Relaxed structures: F-43m ZnSe(110) on Pm-3m Mg3NF3(100)

3 cells of ZnSe(110) on 4 of Mg3NF3(100), with [001] along [011]; the film is strained by +4.8% and −1.2% in the plane and −1.6% along its normal. The learned potential PET-MAD placed the film on the substrate, for up to three pairs of terminations. DFT then relaxed up to 6 Å on each side of the interface, with the rest of the substrate held and the rest of the film rigid, and the same atoms of each slab alone.

The interface (60 F, 60 Mg, 20 N, 30 Se and 30 Zn atoms), relaxed in r2SCAN+rVV10:
200
Lattice="4.1812 4.1812 0 -8.3625 8.3625 0 0 0 53.76" pbc="T T F"
F -0.005 2.088 7.301
F -2.097 4.179 7.3
F 2.084 4.179 7.3
F -4.186 6.27 7.301
F -0.005 6.27 7.301
F -6.278 8.361 7.3
F -2.097 8.361 7.3
F -4.186 10.451 7.301
Mg 2.087 2.087 7.37
Mg -2.095 6.268 7.37
Mg 2.087 6.268 7.37
Mg -2.095 10.449 7.37
Mg -0.003 2.087 9.397
N 2.087 2.088 9.423
Mg -2.096 4.179 9.396
F -0.004 4.179 9.435
Mg 2.085 4.179 9.396
F 4.178 4.179 9.435
Mg -4.185 6.269 9.397
N -2.094 6.269 9.423
Mg -0.004 6.269 9.397
N 2.087 6.269 9.423
Mg -6.277 8.36 9.396
F -4.185 8.361 9.435
Mg -2.096 8.36 9.396
F -0.004 8.361 9.435
Mg -4.185 10.45 9.397
N -2.094 10.451 9.423
F -0.002 2.089 11.514
Mg 2.089 2.089 11.514
F -2.094 4.18 11.515
F 2.087 4.18 11.515
F -4.183 6.271 11.514
Mg -2.092 6.271 11.514
F -0.002 6.271 11.514
Mg 2.089 6.271 11.514
F -6.276 8.361 11.515
F -2.094 8.361 11.515
F -4.183 10.452 11.514
Mg -2.092 10.452 11.514
F 0 0 13.61
N -2.091 2.091 13.61
Mg 0 2.091 13.61
N 2.091 2.091 13.61
F -4.181 4.181 13.61
Mg -2.091 4.181 13.61
F 0 4.181 13.61
Mg 2.091 4.181 13.61
N -6.272 6.272 13.61
Mg -4.181 6.272 13.61
N -2.091 6.272 13.61
Mg 0 6.272 13.61
Mg -6.272 8.363 13.61
F -4.181 8.363 13.61
Mg -2.091 8.363 13.61
Mg -4.181 10.453 13.61
Mg -2.091 2.091 15.701
F 0 2.091 15.701
Mg 2.091 2.091 15.701
F -2.091 4.181 15.701
F 2.091 4.181 15.701
Mg -6.272 6.272 15.701
F -4.181 6.272 15.701
Mg -2.091 6.272 15.701
F 0 6.272 15.701
F -6.272 8.363 15.701
F -2.091 8.363 15.701
F -4.181 10.453 15.701
F 0 0 17.791
N -2.091 2.091 17.791
Mg 0 2.091 17.791
N 2.091 2.091 17.791
F -4.181 4.181 17.791
Mg -2.091 4.181 17.791
F 0 4.181 17.791
Mg 2.091 4.181 17.791
N -6.272 6.272 17.791
Mg -4.181 6.272 17.791
N -2.091 6.272 17.791
Mg 0 6.272 17.791
Mg -6.272 8.363 17.791
F -4.181 8.363 17.791
Mg -2.091 8.363 17.791
Mg -4.181 10.453 17.791
Mg -2.091 2.091 19.882
F 0 2.091 19.882
Mg 2.091 2.091 19.882
F -2.091 4.181 19.882
F 2.091 4.181 19.882
Mg -6.272 6.272 19.882
F -4.181 6.272 19.882
Mg -2.091 6.272 19.882
F 0 6.272 19.882
F -6.272 8.363 19.882
F -2.091 8.363 19.882
F -4.181 10.453 19.882
F -0.003 0.007 21.978
N -2.09 2.09 22.015
Mg 0.006 2.094 22.002
N 2.09 2.102 21.973
F -4.173 4.178 21.977
Mg -2.086 4.187 22.002
F 0.002 4.183 22.001
Mg 2.091 4.18 21.994
Mg -4.169 6.27 21.966
N -2.078 6.27 21.973
Mg -0.001 6.272 21.994
Mg -6.273 8.374 21.966
F -4.18 8.363 21.972
Mg -2.086 8.353 21.967
Mg -4.19 10.458 21.967
N -2.092 10.451 21.962
F -4.117 6.238 24.016
F -6.305 8.426 24.016
Mg -2.113 10.429 24.006
F 0.067 2.11 24.128
Mg 2.108 2.109 24.087
F -2.07 4.247 24.128
Mg -2.071 6.289 24.088
Mg 2.074 6.254 24.117
F -2.063 8.317 24.067
F -4.226 10.48 24.067
F 2.075 4.128 24.155
F -0.052 6.255 24.155
F -4.18 8.362 25.887
N -6.235 6.308 26.006
Mg -4.237 6.289 26.044
Mg -6.254 8.305 26.044
N -2.065 2.115 26.145
Mg -0.023 2.071 26.232
Mg -2.109 4.157 26.232
F -0.027 8.381 26.175
Mg -2.112 8.46 26.223
Mg -4.082 10.43 26.219
F -4.161 12.516 26.172
F 0.008 4.188 26.405
Mg 2.126 4.229 26.362
N -2.181 6.295 26.376
Mg 0.049 6.305 26.363
N -6.247 10.361 26.375
Zn -2.518 6.739 28.418
Zn -5.8 10.022 28.417
Se -3.382 9.157 28.717
Se 2.549 4.005 28.958
Se -0.173 6.724 28.959
Zn 0.339 4.514 29.514
Zn -2.142 10.397 30.416
Se -3.82 5.983 30.481
Se -6.555 8.72 30.481
Se -1.034 3.142 30.836
Zn -0.518 0.739 30.883
Zn -3.437 3.657 30.883
Zn -2.831 7.031 32.529
Zn -5.51 9.71 32.53
Se -3.065 9.476 32.563
Se 2.488 3.81 32.695
Zn 0.091 4.27 32.712
Se -0.369 6.667 32.695
Zn -0.651 0.741 34.58
Se -1 3.18 34.58
Zn -3.439 3.528 34.58
Se -3.787 5.967 34.58
Zn -6.226 6.316 34.58
Se -6.574 8.755 34.58
Se 2.485 3.877 36.544
Zn 0.046 4.225 36.544
Se -0.303 6.664 36.544
Zn -2.742 7.013 36.544
Se -3.09 9.452 36.544
Zn -5.529 9.8 36.544
Zn -0.651 0.741 38.508
Se -1 3.18 38.508
Zn -3.439 3.528 38.508
Se -3.787 5.967 38.508
Zn -6.226 6.316 38.508
Se -6.574 8.755 38.508
Se 2.485 3.877 40.472
Zn 0.046 4.225 40.472
Se -0.303 6.664 40.472
Zn -2.742 7.013 40.472
Se -3.09 9.452 40.472
Zn -5.529 9.8 40.472
Zn -0.639 0.746 42.408
Se -0.985 3.188 42.448
Zn -3.426 3.534 42.408
Se -3.772 5.976 42.448
Zn -6.213 6.321 42.408
Se -6.56 8.763 42.448
Se 2.489 3.87 44.383
Se -0.299 6.658 44.383
Se -3.086 9.445 44.383
Zn 0.049 4.218 44.471
Zn -2.739 7.005 44.471
Zn -5.526 9.793 44.471
Zn -0.349 1.029 45.845
Zn -3.136 3.817 45.845
Zn -5.924 6.604 45.845
Se -0.921 3.244 46.479
Se -3.708 6.032 46.479
Se -6.496 8.819 46.479

The strained slab of F-43m ZnSe(110) alone (30 Se and 30 Zn atoms), relaxed in r2SCAN+rVV10:
60
Lattice="4.1812 4.1812 0 -8.3625 8.3625 0 0 0 32" pbc="T T F"
Se 2.567 3.951 7.047
Se -0.221 6.739 7.047
Se -3.009 9.526 7.048
Zn 0.352 4.524 7.682
Zn -2.435 7.311 7.682
Zn -5.223 10.099 7.682
Zn -0.644 0.743 9.055
Se -0.993 3.182 9.144
Zn -3.432 3.53 9.055
Se -3.781 5.969 9.144
Zn -6.221 6.317 9.055
Se -6.568 8.757 9.143
Se 2.503 3.895 11.077
Zn 0.061 4.239 11.118
Se -0.284 6.681 11.078
Zn -2.727 7.027 11.118
Se -3.073 9.47 11.079
Zn -5.514 9.815 11.118
Zn -0.65 0.748 13.054
Se -0.998 3.187 13.054
Zn -3.437 3.535 13.054
Se -3.786 5.974 13.054
Zn -6.225 6.323 13.054
Se -6.573 8.762 13.054
Se 2.486 3.884 15.018
Zn 0.047 4.232 15.018
Se -0.301 6.671 15.018
Zn -2.74 7.02 15.018
Se -3.089 9.459 15.018
Zn -5.528 9.807 15.018
Zn -0.65 0.748 16.982
Se -0.998 3.187 16.982
Zn -3.437 3.535 16.982
Se -3.786 5.974 16.982
Zn -6.225 6.323 16.982
Se -6.573 8.762 16.982
Se 2.486 3.884 18.946
Zn 0.047 4.232 18.946
Se -0.301 6.671 18.946
Zn -2.74 7.02 18.946
Se -3.089 9.459 18.946
Zn -5.528 9.807 18.946
Zn -0.637 0.753 20.882
Se -0.983 3.195 20.922
Zn -3.425 3.541 20.882
Se -3.771 5.983 20.922
Zn -6.212 6.328 20.882
Se -6.558 8.77 20.922
Se 2.49 3.877 22.857
Zn 0.05 4.225 22.945
Se -0.298 6.665 22.857
Zn -2.737 7.012 22.945
Se -3.085 9.452 22.857
Zn -5.525 9.8 22.945
Zn -0.348 1.036 24.319
Zn -3.135 3.824 24.319
Zn -5.923 6.611 24.319
Se -0.919 3.252 24.953
Se -3.707 6.039 24.953
Se -6.494 8.826 24.953

The interface (60 F, 60 Mg, 20 N, 30 Se and 30 Zn atoms), relaxed in r2SCAN+rVV10:
200
Lattice="4.1812 4.1812 0 -8.3625 8.3625 0 0 0 53.76" pbc="T T F"
F -0.005 4.178 7.02
F 4.177 4.178 7.02
F -4.186 8.36 7.02
F -0.005 8.36 7.02
Mg -0.005 2.087 7.23
Mg -2.096 4.178 7.231
Mg 2.085 4.178 7.231
Mg -4.186 6.269 7.23
Mg -0.005 6.269 7.23
Mg -6.277 8.359 7.231
Mg -2.096 8.359 7.231
Mg -4.186 10.45 7.23
N 2.085 2.088 7.269
N -2.096 6.269 7.269
N 2.085 6.269 7.269
N -2.096 10.45 7.269
F -0.003 2.087 9.367
Mg 2.087 2.088 9.361
F -2.096 4.179 9.368
F 2.086 4.179 9.368
F -4.184 6.269 9.367
Mg -2.095 6.269 9.361
F -0.003 6.269 9.367
Mg 2.086 6.269 9.361
F -6.277 8.36 9.368
F -2.095 8.36 9.368
F -4.184 10.45 9.367
Mg -2.095 10.45 9.361
F 0 0 11.474
Mg -0.001 2.089 11.463
N 2.09 2.09 11.47
F -4.182 4.181 11.474
Mg -2.091 4.18 11.461
F 0 4.181 11.474
Mg 2.09 4.18 11.461
Mg -4.182 6.27 11.463
N -2.091 6.271 11.47
Mg -0.001 6.27 11.463
N 2.09 6.271 11.47
Mg -6.272 8.361 11.461
F -4.182 8.362 11.474
Mg -2.091 8.361 11.461
Mg -4.182 10.451 11.463
N -2.091 10.452 11.47
Mg -2.091 2.091 13.565
F 0 2.091 13.565
Mg 2.091 2.091 13.565
F -2.091 4.181 13.565
F 2.091 4.181 13.565
Mg -6.272 6.272 13.565
F -4.181 6.272 13.565
Mg -2.091 6.272 13.565
F 0 6.272 13.565
F -6.272 8.363 13.565
F -2.091 8.363 13.565
F -4.181 10.453 13.565
F 0 0 15.655
N -2.091 2.091 15.655
Mg 0 2.091 15.655
N 2.091 2.091 15.655
F -4.181 4.181 15.655
Mg -2.091 4.181 15.655
F 0 4.181 15.655
Mg 2.091 4.181 15.655
N -6.272 6.272 15.655
Mg -4.181 6.272 15.655
N -2.091 6.272 15.655
Mg 0 6.272 15.655
Mg -6.272 8.363 15.655
F -4.181 8.363 15.655
Mg -2.091 8.363 15.655
Mg -4.181 10.453 15.655
Mg -2.091 2.091 17.746
F 0 2.091 17.746
Mg 2.091 2.091 17.746
F -2.091 4.181 17.746
F 2.091 4.181 17.746
Mg -6.272 6.272 17.746
F -4.181 6.272 17.746
Mg -2.091 6.272 17.746
F 0 6.272 17.746
F -6.272 8.363 17.746
F -2.091 8.363 17.746
F -4.181 10.453 17.746
F 0 0 19.836
N -2.091 2.091 19.836
Mg 0 2.091 19.836
N 2.091 2.091 19.836
F -4.181 4.181 19.836
Mg -2.091 4.181 19.836
F 0 4.181 19.836
Mg 2.091 4.181 19.836
N -6.272 6.272 19.836
Mg -4.181 6.272 19.836
N -2.091 6.272 19.836
Mg 0 6.272 19.836
Mg -6.272 8.363 19.836
F -4.181 8.363 19.836
Mg -2.091 8.363 19.836
Mg -4.181 10.453 19.836
F 0.005 2.086 21.949
Mg 2.095 2.095 21.947
F -2.085 4.172 21.927
F 2.097 4.179 21.947
F -4.191 6.278 21.927
Mg -2.086 6.277 21.921
F 0.012 6.269 21.927
Mg 2.098 6.26 21.939
F -6.276 8.367 21.95
F -2.094 8.374 21.927
F -4.183 10.46 21.948
Mg -2.103 10.46 21.939
N -2.091 2.091 24.044
F -4.179 4.184 23.997
Mg -2.089 4.185 24.016
F 0.005 4.182 24.02
N -6.272 6.272 24.046
Mg -4.178 6.274 24.017
N -2.086 6.276 23.98
Mg 0.001 6.275 24.034
F -4.181 8.368 24.021
Mg -2.088 8.364 24.035
F 0.001 0.002 24.07
Mg -0.002 2.096 24.068
N 2.096 2.097 24.053
Mg 2.089 4.188 24.084
Mg -6.268 8.361 24.069
Mg -4.175 10.452 24.085
Mg -2.1 6.262 26.008
Mg 2.075 2.076 26.096
Mg -2.103 2.152 26.109
F -2.089 4.231 26.091
Mg -6.21 6.261 26.111
F -4.131 6.271 26.093
F -0.047 6.285 26.139
F -2.075 8.315 26.142
F 0 2.122 26.169
F 2.054 4.183 26.246
F -6.245 8.364 26.171
F -4.182 10.423 26.249
Se 0.047 0.067 28.801
Se -2.741 2.789 28.872
Se -5.592 5.641 28.873
Zn 1.993 4.719 29.402
Zn -0.799 7.583 29.357
Zn -3.663 10.374 29.399
Zn 0.965 0.985 30.834
Zn -1.745 3.815 30.836
Zn -4.567 6.638 30.836
Se 0.668 3.436 30.922
Se -2.129 6.253 30.866
Se -4.946 9.051 30.921
Se 1.367 6.969 32.837
Se -1.415 9.751 32.836
Se 4.146 4.168 32.862
Zn 1.714 4.528 32.879
Zn -1.076 7.307 32.861
Zn -3.856 10.097 32.878
Zn 1.01 1.031 34.813
Se 0.661 3.47 34.813
Zn -1.778 3.819 34.813
Se -2.126 6.258 34.813
Zn -4.565 6.606 34.813
Se -4.913 9.045 34.813
Se 4.146 4.167 36.777
Zn 1.707 4.515 36.777
Se 1.358 6.955 36.777
Zn -1.081 7.303 36.777
Se -1.429 9.742 36.777
Zn -3.868 10.09 36.777
Zn 1.01 1.031 38.741
Se 0.661 3.47 38.741
Zn -1.778 3.819 38.741
Se -2.126 6.258 38.741
Zn -4.565 6.606 38.741
Se -4.913 9.045 38.741
Se 4.146 4.167 40.705
Zn 1.707 4.515 40.705
Se 1.358 6.955 40.705
Zn -1.081 7.303 40.705
Se -1.429 9.742 40.705
Zn -3.868 10.09 40.705
Zn 1.022 1.037 42.641
Zn -1.765 3.824 42.641
Zn -4.553 6.612 42.641
Se 0.676 3.478 42.681
Se -2.111 6.266 42.681
Se -4.899 9.053 42.681
Se 4.15 4.16 44.616
Se 1.362 6.948 44.616
Se -1.425 9.735 44.616
Zn 1.71 4.508 44.704
Zn -1.078 7.296 44.704
Zn -3.865 10.083 44.704
Zn 1.312 1.319 46.078
Zn -1.475 4.107 46.078
Zn -4.263 6.894 46.078
Se 0.74 3.535 46.712
Se -2.047 6.322 46.712
Se -4.835 9.11 46.712
